Relaxed structures from a DFT study of the reaction O-H* + O-AlMe(OiPr)* → (O)2Al(OiPr)* + CH4 (later ligand exchange; following O-H* + AlMe2(OiPr) → O-AlMe(OiPr)* + CH4; the grafted Al is bonded to one O and one OH of the surface) on hydroxylated α-Al2O3(0001), with 15.3 bridging OH per nm²

They can include metastable forms and reference structures, such as a clean host or a free molecule. Learned potentials proposed many of the starting structures, and made any amorphous part.

A slab (Al50C3H26O85), relaxed in r2SCAN+rVV10 with the first 35 atoms held:
164
Lattice="12.5758 0 0 -6.2879 10.891 0 0 0 25" pbc="T T F"
Al 0.001 0 6
Al 8.085 1.556 6
Al 3.594 3.112 6
Al -0.897 4.668 6
Al 7.187 6.224 6
Al 2.696 7.78 6
Al -1.796 9.335 6
O 11.002 0.59 6.137
O 1.299 1.069 6.137
O 3.871 1.453 6.137
O 6.511 2.146 6.137
O 9.383 2.625 6.137
O -0.621 3.009 6.137
O 2.019 3.702 6.137
O 4.892 4.181 6.137
O 7.464 4.565 6.137
O -2.472 5.258 6.137
O 0.401 5.737 6.137
O 2.972 6.121 6.137
O 5.612 6.814 6.137
O -4.091 7.293 6.137
O -1.519 7.677 6.137
O 1.121 8.369 6.137
O 3.994 8.848 6.137
O 6.565 9.233 6.137
O -3.37 9.925 6.137
O -0.498 10.404 6.137
O 2.074 10.788 6.137
Al 5.39 1.038 7.002
Al 0.899 2.594 7.002
Al 8.984 4.149 7.002
Al 4.492 5.705 7.002
Al 0.001 7.261 7.002
Al -4.49 8.817 7.002
Al 3.594 10.373 7.002
Al 2.694 0.518 7.282
Al 10.779 2.073 7.281
Al 6.292 3.63 7.281
Al 1.797 5.188 7.277
Al -2.695 6.743 7.278
Al 5.391 8.298 7.283
Al 0.901 9.856 7.279
O 4.275 0.071 8.283
O 6.79 0.558 8.279
O 9.601 0.931 8.279
O -0.214 1.619 8.28
O 2.298 2.118 8.284
O 5.111 2.492 8.286
O 7.869 3.174 8.283
O 10.378 3.666 8.274
O 0.615 4.046 8.283
O 3.382 4.726 8.281
O 5.892 5.222 8.285
O 8.699 5.597 8.279
O -1.126 6.294 8.263
O 1.402 6.786 8.274
O 4.212 7.154 8.277
O 6.972 7.843 8.281
O -3.094 8.341 8.276
O -0.288 8.718 8.277
O 2.48 9.4 8.28
O 4.993 9.892 8.28
O -4.775 10.269 8.278
Al -0.92 4.669 9.147
Al 8.092 1.55 9.154
Al 3.602 3.106 9.152
Al 7.196 6.222 9.156
Al 2.703 7.785 9.161
Al -1.805 9.341 9.154
Al -6.286 10.886 9.155
Al 5.396 1.034 9.617
Al 0.892 2.586 9.61
Al 8.98 4.143 9.619
Al 4.511 5.703 9.605
Al -0.02 7.295 9.585
Al -4.493 8.814 9.615
Al 3.597 10.364 9.62
O 0.16 5.652 10.392
O 2.984 6.32 10.436
O 8.366 0.112 10.466
O 11.192 0.476 10.47
O 1.121 0.966 10.467
O 3.87 1.681 10.465
O 6.701 2.029 10.47
O 9.202 2.514 10.471
O -0.617 3.231 10.459
O 2.224 3.608 10.476
O 4.695 4.088 10.51
O 7.461 4.783 10.47
O -2.29 5.128 10.474
O 5.805 6.698 10.469
O 8.304 7.181 10.466
O -1.528 7.903 10.455
O 1.308 8.24 10.464
O 3.805 8.728 10.472
O 6.567 9.456 10.465
O -3.186 9.814 10.467
O -0.679 10.294 10.468
Al 1.703 5.234 11.168
Al 2.7 0.511 11.391
Al 10.789 2.074 11.396
Al 6.304 3.621 11.399
Al -2.685 6.723 11.384
Al 5.392 8.295 11.394
Al 0.915 9.833 11.389
Al 12.559 0.02 11.729
Al 8.072 1.562 11.728
Al 3.585 3.119 11.74
Al 7.169 6.241 11.729
Al -1.812 9.346 11.725
Al -0.87 4.663 11.755
Al 2.663 7.739 11.773
O 6.95 0.424 12.612
H 4.832 0.589 12.65
O 9.615 1.098 12.571
O -0.409 1.545 12.626
O 2.455 1.998 12.615
O 5.135 2.628 12.561
O 7.673 3.088 12.632
O -2.01 3.551 12.632
O 0.694 4.276 12.56
O 6.046 5.103 12.627
O 8.712 5.758 12.572
O -1.3 6.215 12.604
O 1.643 6.546 12.591
H -0.56 6.847 12.61
O 4.246 7.303 12.563
O 6.775 7.765 12.627
O -2.938 8.213 12.606
H 7.531 8.376 12.648
O -0.267 8.854 12.561
O 2.272 9.289 12.634
O 5.143 9.778 12.61
O -4.762 10.435 12.569
O -2.212 10.869 12.626
H 0.333 2.175 12.664
H 8.428 3.701 12.66
H 3.038 9.887 12.659
O 3.277 4.557 12.908
H 4.022 5.193 12.863
H 7.339 0.139 13.442
H -2.556 7.938 13.443
H 5.52 9.494 13.446
H 9.781 1.351 13.479
H 2.832 1.711 13.45
H 5.307 2.849 13.476
H -1.604 3.264 13.455
H 6.452 4.818 13.45
H 8.878 6.016 13.478
H 4.386 7.538 13.48
H -0.084 9.089 13.471
H -4.599 10.681 13.479
Al 1.711 5.169 13.657
H -1.052 5.007 14.979
H -0.009 7.274 15.028
O 1.653 5.175 15.354
H -0.43 3.711 16.03
C -0.651 4.779 15.973
C 0.348 7.083 16.046
C 0.615 5.593 16.216
H 1.264 7.657 16.201
H -1.42 5.016 16.713
H -0.41 7.434 16.751
H 0.958 5.412 17.244

A slab (Al50C3H26O85), relaxed in r2SCAN+rVV10 with the first 35 atoms held:
164
Lattice="12.5758 0 0 -6.2879 10.891 0 0 0 25" pbc="T T F"
Al 0.001 0 6
Al 8.085 1.556 6
Al 3.594 3.112 6
Al -0.897 4.668 6
Al 7.187 6.224 6
Al 2.696 7.78 6
Al -1.796 9.335 6
O 11.002 0.59 6.137
O 1.299 1.069 6.137
O 3.871 1.453 6.137
O 6.511 2.146 6.137
O 9.383 2.625 6.137
O -0.621 3.009 6.137
O 2.019 3.702 6.137
O 4.892 4.181 6.137
O 7.464 4.565 6.137
O -2.472 5.258 6.137
O 0.401 5.737 6.137
O 2.972 6.121 6.137
O 5.612 6.814 6.137
O -4.091 7.293 6.137
O -1.519 7.677 6.137
O 1.121 8.369 6.137
O 3.994 8.848 6.137
O 6.565 9.233 6.137
O -3.37 9.925 6.137
O -0.498 10.404 6.137
O 2.074 10.788 6.137
Al 5.39 1.038 7.002
Al 0.899 2.594 7.002
Al 8.984 4.149 7.002
Al 4.492 5.705 7.002
Al 0.001 7.261 7.002
Al -4.49 8.817 7.002
Al 3.594 10.373 7.002
Al 2.694 0.518 7.281
Al 10.779 2.073 7.282
Al 6.292 3.63 7.28
Al 1.797 5.188 7.277
Al -2.695 6.743 7.278
Al 5.391 8.298 7.282
Al 0.901 9.856 7.279
O 4.275 0.07 8.282
O 6.79 0.559 8.279
O 9.6 0.931 8.279
O -0.214 1.619 8.281
O 2.298 2.118 8.283
O 5.111 2.492 8.285
O 7.869 3.174 8.282
O 10.379 3.666 8.276
O 0.615 4.045 8.284
O 3.382 4.726 8.28
O 5.892 5.222 8.285
O 8.7 5.597 8.279
O -1.125 6.294 8.265
O 1.402 6.786 8.274
O 4.212 7.154 8.277
O 6.972 7.843 8.281
O -3.094 8.341 8.277
O -0.288 8.718 8.277
O 2.48 9.4 8.28
O 4.993 9.892 8.28
O -4.775 10.269 8.278
Al 8.091 1.551 9.154
Al 3.602 3.106 9.15
Al -0.919 4.669 9.15
Al 7.196 6.222 9.156
Al 2.702 7.785 9.159
Al -1.804 9.341 9.153
Al -6.286 10.886 9.155
Al 5.395 1.034 9.616
Al 0.892 2.586 9.61
Al 8.98 4.144 9.62
Al 4.51 5.704 9.604
Al -0.019 7.293 9.586
Al -4.493 8.813 9.615
Al 3.597 10.365 9.62
O 0.165 5.65 10.397
O 2.984 6.322 10.436
O 8.365 0.113 10.466
O 11.192 0.477 10.471
O 1.12 0.966 10.467
O 3.869 1.681 10.464
O 6.701 2.03 10.47
O 9.202 2.514 10.471
O -0.614 3.231 10.465
O 2.221 3.607 10.476
O 4.695 4.087 10.506
O 7.461 4.783 10.469
O -2.288 5.128 10.473
O 5.804 6.699 10.469
O 8.304 7.181 10.465
O -1.528 7.904 10.455
O 1.308 8.243 10.462
O 3.805 8.729 10.472
O 6.566 9.455 10.465
O -3.186 9.814 10.467
O -0.68 10.295 10.468
Al 1.71 5.233 11.174
Al 2.699 0.511 11.39
Al 10.789 2.075 11.398
Al 6.303 3.622 11.398
Al -2.684 6.722 11.384
Al 5.392 8.295 11.395
Al 0.912 9.835 11.389
Al 12.558 0.02 11.729
Al 8.072 1.564 11.728
Al 3.583 3.118 11.735
Al 7.169 6.242 11.729
Al -1.814 9.346 11.724
Al -0.868 4.665 11.763
Al 2.664 7.744 11.766
O 6.95 0.426 12.612
H 4.832 0.589 12.647
O 9.614 1.099 12.572
O -0.409 1.544 12.627
O 2.455 1.997 12.615
O 5.131 2.632 12.562
O 7.671 3.089 12.631
O -2.01 3.551 12.634
O 0.694 4.281 12.582
O 6.044 5.104 12.625
O 8.711 5.757 12.57
O -1.303 6.217 12.602
O 1.635 6.56 12.585
H -0.564 6.849 12.612
O 4.243 7.305 12.563
O 6.774 7.765 12.628
O -2.939 8.214 12.606
O -0.269 8.858 12.564
O 2.272 9.292 12.633
O 5.141 9.778 12.61
O -4.762 10.434 12.569
O -2.213 10.87 12.625
H 0.333 2.172 12.668
H 8.425 3.703 12.659
H 7.531 8.375 12.65
H 3.038 9.891 12.658
H 4.016 5.197 12.843
O 3.263 4.569 12.875
H 7.34 0.143 13.442
H 2.838 1.706 13.446
H 6.449 4.82 13.449
H -2.557 7.935 13.441
H 5.513 9.496 13.449
H 9.78 1.353 13.479
H 5.305 2.852 13.476
H -1.604 3.268 13.457
H 8.883 6.012 13.477
H 4.38 7.537 13.482
H -0.098 9.107 13.473
H -4.6 10.68 13.479
Al 1.713 5.194 13.661
H -0.142 7.188 14.98
H 2.301 7.9 14.964
O 1.702 5.267 15.358
C -0.007 6.841 16.01
C 2.424 7.489 15.972
H 3.444 7.115 16.082
H -0.711 6.024 16.183
C 1.425 6.361 16.207
H -0.249 7.661 16.691
H 2.279 8.3 16.691
H 1.536 6.004 17.24

A slab (Al50C3H26O85), relaxed in r2SCAN+rVV10 with the first 35 atoms held:
164
Lattice="12.5758 0 0 -6.2879 10.891 0 0 0 25" pbc="T T F"
Al 0.001 0 6
Al 8.085 1.556 6
Al 3.594 3.112 6
Al -0.897 4.668 6
Al 7.187 6.224 6
Al 2.696 7.78 6
Al -1.796 9.335 6
O 11.002 0.59 6.137
O 1.299 1.069 6.137
O 3.871 1.453 6.137
O 6.511 2.146 6.137
O 9.383 2.625 6.137
O -0.621 3.009 6.137
O 2.019 3.702 6.137
O 4.892 4.181 6.137
O 7.464 4.565 6.137
O -2.472 5.258 6.137
O 0.401 5.737 6.137
O 2.972 6.121 6.137
O 5.612 6.814 6.137
O -4.091 7.293 6.137
O -1.519 7.677 6.137
O 1.121 8.369 6.137
O 3.994 8.848 6.137
O 6.565 9.233 6.137
O -3.37 9.925 6.137
O -0.498 10.404 6.137
O 2.074 10.788 6.137
Al 5.39 1.038 7.002
Al 0.899 2.594 7.002
Al 8.984 4.149 7.002
Al 4.492 5.705 7.002
Al 0.001 7.261 7.002
Al -4.49 8.817 7.002
Al 3.594 10.373 7.002
Al 2.694 0.518 7.282
Al 10.779 2.073 7.282
Al 6.292 3.63 7.281
Al 1.797 5.188 7.277
Al -2.695 6.743 7.278
Al 5.391 8.298 7.282
Al 0.901 9.856 7.279
O 4.275 0.071 8.283
O 6.79 0.558 8.279
O 9.6 0.931 8.279
O -0.214 1.619 8.281
O 2.298 2.119 8.285
O 5.111 2.492 8.286
O 7.869 3.174 8.283
O 10.378 3.666 8.275
O 0.615 4.046 8.284
O 3.382 4.726 8.281
O 5.892 5.222 8.285
O 8.699 5.597 8.279
O -1.126 6.294 8.264
O 1.401 6.786 8.273
O 4.213 7.154 8.276
O 6.972 7.843 8.281
O -3.094 8.341 8.276
O -0.288 8.718 8.277
O 2.48 9.401 8.279
O 4.993 9.892 8.28
O -4.775 10.269 8.278
Al -0.921 4.669 9.149
Al 8.092 1.55 9.154
Al 3.602 3.106 9.153
Al 7.196 6.222 9.156
Al 2.703 7.785 9.157
Al -1.805 9.341 9.153
Al -6.286 10.886 9.155
Al 5.395 1.034 9.617
Al 0.892 2.587 9.611
Al 8.98 4.143 9.62
Al 4.512 5.703 9.605
Al -0.021 7.295 9.585
Al -4.493 8.813 9.615
Al 3.597 10.365 9.62
O 0.159 5.652 10.393
O 2.985 6.32 10.432
O 8.365 0.112 10.466
O 11.192 0.476 10.47
O 1.121 0.966 10.467
O 3.869 1.681 10.465
O 6.701 2.029 10.47
O 9.202 2.513 10.471
O -0.615 3.232 10.463
O 2.223 3.61 10.478
O 4.694 4.088 10.511
O 7.46 4.782 10.47
O -2.29 5.128 10.475
O 5.805 6.698 10.469
O 8.304 7.181 10.466
O -1.528 7.903 10.455
O 1.308 8.242 10.46
O 3.806 8.728 10.47
O 6.567 9.455 10.465
O -3.186 9.814 10.467
O -0.679 10.293 10.468
Al 1.703 5.237 11.164
Al 2.7 0.511 11.391
Al 10.789 2.075 11.397
Al 6.303 3.62 11.399
Al -2.685 6.722 11.385
Al 5.393 8.295 11.395
Al 0.914 9.833 11.39
Al 12.559 0.02 11.729
Al 8.072 1.562 11.729
Al 3.584 3.119 11.742
Al 7.168 6.241 11.73
Al -1.813 9.345 11.724
Al -0.869 4.665 11.762
Al 2.667 7.742 11.763
O 6.95 0.423 12.612
H 4.832 0.588 12.648
O 9.615 1.097 12.571
O -0.409 1.544 12.626
O 2.455 1.996 12.615
O 5.135 2.627 12.561
O 7.673 3.087 12.632
O -2.011 3.551 12.633
O 0.696 4.279 12.571
O 6.045 5.102 12.628
O 8.711 5.757 12.571
O -1.302 6.215 12.608
O 1.642 6.55 12.575
H -0.565 6.849 12.62
O 4.245 7.304 12.562
O 6.775 7.765 12.627
O -2.939 8.213 12.605
H 7.532 8.374 12.649
O -0.268 8.854 12.563
O 2.273 9.287 12.632
O 5.143 9.778 12.61
O -4.762 10.434 12.568
O -2.212 10.868 12.625
H 0.333 2.173 12.666
H 8.427 3.7 12.66
H 3.038 9.886 12.66
O 3.278 4.552 12.918
H 4.029 5.183 12.876
H 7.336 0.139 13.445
H 2.835 1.705 13.448
H -2.558 7.935 13.441
H 5.519 9.494 13.446
H 9.782 1.346 13.479
H 5.309 2.845 13.476
H -1.606 3.265 13.457
H 6.452 4.818 13.451
H 8.881 6.011 13.478
H 4.381 7.54 13.48
H -0.094 9.087 13.475
H -4.6 10.679 13.479
Al 1.717 5.186 13.654
H 1.494 7.932 14.898
O 1.641 5.307 15.349
H -0.197 6.225 15.588
C 1.379 7.633 15.943
C 0.809 6.224 16.044
H 2.364 7.666 16.418
H 0.732 8.357 16.448
H 0.271 4.758 17.531
C 0.681 5.767 17.485
H 1.667 5.758 17.957
H 0.03 6.436 18.053

A slab (Al50C3H26O85), relaxed in r2SCAN+rVV10 with the first 35 atoms held:
164
Lattice="12.5758 0 0 -6.2879 10.891 0 0 0 25" pbc="T T F"
Al 0.001 0 6
Al 8.085 1.556 6
Al 3.594 3.112 6
Al -0.897 4.668 6
Al 7.187 6.224 6
Al 2.696 7.78 6
Al -1.796 9.335 6
O 11.002 0.59 6.137
O 1.299 1.069 6.137
O 3.871 1.453 6.137
O 6.511 2.146 6.137
O 9.383 2.625 6.137
O -0.621 3.009 6.137
O 2.019 3.702 6.137
O 4.892 4.181 6.137
O 7.464 4.565 6.137
O -2.472 5.258 6.137
O 0.401 5.737 6.137
O 2.972 6.121 6.137
O 5.612 6.814 6.137
O -4.091 7.293 6.137
O -1.519 7.677 6.137
O 1.121 8.369 6.137
O 3.994 8.848 6.137
O 6.565 9.233 6.137
O -3.37 9.925 6.137
O -0.498 10.404 6.137
O 2.074 10.788 6.137
Al 5.39 1.038 7.002
Al 0.899 2.594 7.002
Al 8.984 4.149 7.002
Al 4.492 5.705 7.002
Al 0.001 7.261 7.002
Al -4.49 8.817 7.002
Al 3.594 10.373 7.002
Al 2.694 0.518 7.282
Al 10.779 2.073 7.282
Al 6.292 3.63 7.281
Al 1.797 5.188 7.277
Al -2.695 6.743 7.278
Al 5.391 8.298 7.283
Al 0.901 9.856 7.28
O 4.275 0.07 8.283
O 6.79 0.559 8.279
O 9.601 0.931 8.279
O -0.214 1.619 8.28
O 2.298 2.118 8.284
O 5.111 2.492 8.285
O 7.869 3.174 8.282
O 10.378 3.666 8.275
O 0.615 4.046 8.283
O 3.382 4.726 8.281
O 5.892 5.222 8.285
O 8.7 5.597 8.279
O -1.126 6.294 8.264
O 1.402 6.786 8.274
O 4.212 7.154 8.277
O 6.972 7.843 8.281
O -3.094 8.341 8.277
O -0.288 8.718 8.277
O 2.48 9.4 8.28
O 4.993 9.892 8.28
O -4.774 10.269 8.278
Al -0.92 4.669 9.147
Al 8.092 1.55 9.154
Al 3.602 3.106 9.151
Al 7.196 6.222 9.156
Al 2.703 7.785 9.161
Al -1.804 9.341 9.154
Al -6.286 10.886 9.155
Al 5.396 1.034 9.617
Al 0.892 2.586 9.61
Al 8.98 4.144 9.619
Al 4.511 5.703 9.605
Al -0.02 7.295 9.585
Al -4.493 8.814 9.615
Al 3.597 10.364 9.62
O 0.161 5.652 10.393
O 2.984 6.32 10.436
O 8.366 0.113 10.466
O 11.192 0.476 10.47
O 1.121 0.966 10.467
O 3.87 1.681 10.465
O 6.701 2.03 10.47
O 9.202 2.514 10.47
O -0.616 3.231 10.46
O 2.223 3.608 10.475
O 4.696 4.088 10.508
O 7.461 4.783 10.469
O -2.289 5.129 10.474
O 5.805 6.698 10.469
O 8.304 7.181 10.466
O -1.528 7.903 10.455
O 1.309 8.24 10.463
O 3.806 8.728 10.472
O 6.567 9.456 10.465
O -3.185 9.814 10.468
O -0.679 10.294 10.468
Al 1.705 5.233 11.169
Al 2.7 0.511 11.391
Al 10.789 2.074 11.396
Al 6.304 3.621 11.399
Al -2.684 6.723 11.385
Al 5.392 8.295 11.394
Al 0.915 9.833 11.389
Al 12.559 0.02 11.729
Al 8.072 1.563 11.728
Al 3.585 3.119 11.738
Al 7.17 6.241 11.729
Al -1.812 9.347 11.725
Al -0.87 4.663 11.757
Al 2.663 7.74 11.772
O 6.949 0.424 12.611
H 4.833 0.589 12.65
O 9.615 1.098 12.571
O -0.408 1.545 12.627
O 2.456 1.998 12.615
O 5.134 2.63 12.562
O 7.673 3.088 12.632
O -2.009 3.55 12.633
O 0.694 4.276 12.562
O 6.046 5.103 12.626
O 8.712 5.758 12.572
O -1.3 6.215 12.605
O 1.641 6.548 12.591
H -0.559 6.847 12.61
O 4.245 7.303 12.563
O 6.775 7.765 12.627
O -2.937 8.213 12.607
H 7.531 8.376 12.649
O -0.266 8.854 12.561
O 2.272 9.289 12.634
O 5.143 9.778 12.61
O -4.762 10.435 12.569
O -2.212 10.87 12.626
H 0.333 2.174 12.664
H 8.427 3.701 12.661
H 3.037 9.888 12.659
O 3.275 4.56 12.899
H 4.02 5.197 12.855
H 7.335 0.14 13.443
H 2.834 1.711 13.449
H 6.451 4.819 13.45
H -2.554 7.936 13.442
H 5.52 9.494 13.446
H 9.779 1.354 13.479
H 5.306 2.851 13.476
H -1.601 3.261 13.454
H 8.877 6.019 13.478
H 4.386 7.537 13.48
H -0.079 9.08 13.472
H -4.599 10.682 13.479
Al 1.712 5.172 13.656
H -1.04 4.963 15.045
H -0.057 7.242 15.072
O 1.671 5.173 15.353
C -0.608 4.741 16.027
H -0.367 3.677 16.076
C 0.352 7.062 16.072
C 0.649 5.576 16.238
H 1.266 7.649 16.181
H -1.361 4.962 16.788
H -0.377 7.405 16.811
H 1.02 5.403 17.257

A slab (Al50C3H26O85), relaxed in r2SCAN+rVV10 with the first 35 atoms held:
164
Lattice="12.5758 0 0 -6.2879 10.891 0 0 0 25" pbc="T T F"
Al 0.001 0 6
Al 8.085 1.556 6
Al 3.594 3.112 6
Al -0.897 4.668 6
Al 7.187 6.224 6
Al 2.696 7.78 6
Al -1.796 9.335 6
O 11.002 0.59 6.137
O 1.299 1.069 6.137
O 3.871 1.453 6.137
O 6.511 2.146 6.137
O 9.383 2.625 6.137
O -0.621 3.009 6.137
O 2.019 3.702 6.137
O 4.892 4.181 6.137
O 7.464 4.565 6.137
O -2.472 5.258 6.137
O 0.401 5.737 6.137
O 2.972 6.121 6.137
O 5.612 6.814 6.137
O -4.091 7.293 6.137
O -1.519 7.677 6.137
O 1.121 8.369 6.137
O 3.994 8.848 6.137
O 6.565 9.233 6.137
O -3.37 9.925 6.137
O -0.498 10.404 6.137
O 2.074 10.788 6.137
Al 5.39 1.038 7.002
Al 0.899 2.594 7.002
Al 8.984 4.149 7.002
Al 4.492 5.705 7.002
Al 0.001 7.261 7.002
Al -4.49 8.817 7.002
Al 3.594 10.373 7.002
Al 2.694 0.518 7.281
Al 10.779 2.073 7.282
Al 6.292 3.63 7.281
Al 1.797 5.188 7.277
Al -2.695 6.743 7.278
Al 5.391 8.298 7.283
Al 0.901 9.856 7.28
O 4.275 0.07 8.283
O 6.79 0.559 8.279
O 9.601 0.931 8.279
O -0.214 1.619 8.28
O 2.298 2.117 8.283
O 5.111 2.492 8.284
O 7.869 3.174 8.282
O 10.379 3.667 8.275
O 0.615 4.046 8.283
O 3.382 4.727 8.281
O 5.892 5.223 8.284
O 8.7 5.598 8.279
O -1.124 6.294 8.265
O 1.402 6.786 8.274
O 4.211 7.154 8.279
O 6.972 7.843 8.281
O -3.094 8.341 8.277
O -0.287 8.717 8.277
O 2.48 9.4 8.281
O 4.993 9.892 8.28
O -4.774 10.269 8.279
Al 3.602 3.106 9.149
Al -0.918 4.67 9.148
Al 8.092 1.551 9.154
Al 7.195 6.223 9.155
Al 2.702 7.785 9.163
Al -1.804 9.34 9.154
Al -6.286 10.886 9.155
Al 5.396 1.034 9.617
Al 0.892 2.586 9.609
Al 8.981 4.144 9.619
Al 4.509 5.704 9.605
Al -0.018 7.293 9.587
Al -4.493 8.814 9.615
Al 3.596 10.364 9.62
O 0.166 5.651 10.398
O 2.983 6.321 10.442
O 8.365 0.114 10.466
O 11.192 0.477 10.471
O 1.121 0.967 10.468
O 3.87 1.68 10.465
O 6.7 2.03 10.47
O 9.201 2.514 10.47
O -0.617 3.231 10.46
O 2.222 3.605 10.472
O 4.697 4.087 10.504
O 7.462 4.784 10.468
O -2.288 5.131 10.472
O 5.804 6.699 10.468
O 8.304 7.182 10.465
O -1.528 7.903 10.455
O 1.309 8.24 10.465
O 3.805 8.729 10.473
O 6.567 9.456 10.465
O -3.186 9.814 10.468
O -0.679 10.294 10.469
Al 1.711 5.228 11.179
Al 2.7 0.511 11.389
Al 10.788 2.075 11.396
Al 6.303 3.623 11.397
Al -2.684 6.724 11.384
Al 5.39 8.296 11.394
Al 0.914 9.835 11.389
Al 12.559 0.021 11.728
Al 8.071 1.564 11.729
Al 3.585 3.119 11.733
Al 7.17 6.243 11.727
Al -1.812 9.347 11.726
Al -0.871 4.665 11.756
Al 2.659 7.741 11.777
O 6.946 0.427 12.609
H 4.836 0.586 12.648
O 9.614 1.099 12.571
O -0.408 1.547 12.627
O 2.459 2.001 12.62
O 5.131 2.635 12.563
O 7.672 3.09 12.631
O -2.017 3.552 12.624
O 0.691 4.276 12.562
O 6.045 5.105 12.623
O 8.711 5.76 12.571
O -1.303 6.213 12.609
O 1.637 6.557 12.61
H -0.56 6.842 12.621
O 4.244 7.304 12.563
O 6.774 7.766 12.627
O -2.937 8.214 12.607
H 7.53 8.377 12.648
O -0.265 8.855 12.556
O 2.271 9.294 12.634
O 5.143 9.779 12.611
O -4.761 10.436 12.569
O -2.212 10.871 12.626
H 0.333 2.178 12.658
H 8.426 3.703 12.658
H 3.037 9.893 12.657
H 4.004 5.219 12.816
O 3.261 4.579 12.858
H 7.326 0.141 13.443
H 2.856 1.701 13.442
H 6.447 4.823 13.448
H -2.551 7.933 13.44
H 5.52 9.495 13.447
H 9.782 1.349 13.479
H 5.305 2.86 13.476
H -1.626 3.278 13.458
H 8.876 6.022 13.476
H 4.388 7.538 13.481
H -0.065 9.046 13.472
H -4.598 10.683 13.479
Al 1.702 5.172 13.661
H -0.138 3.131 15.119
H -0.95 4.711 15.203
O 1.674 5.158 15.352
C -0.395 3.966 15.78
H 1.979 2.733 16.446
C 0.877 4.58 16.355
H -1.042 3.589 16.576
C 1.693 3.548 17.117
H 0.588 5.379 17.054
H 2.602 4.003 17.512
H 1.123 3.127 17.948
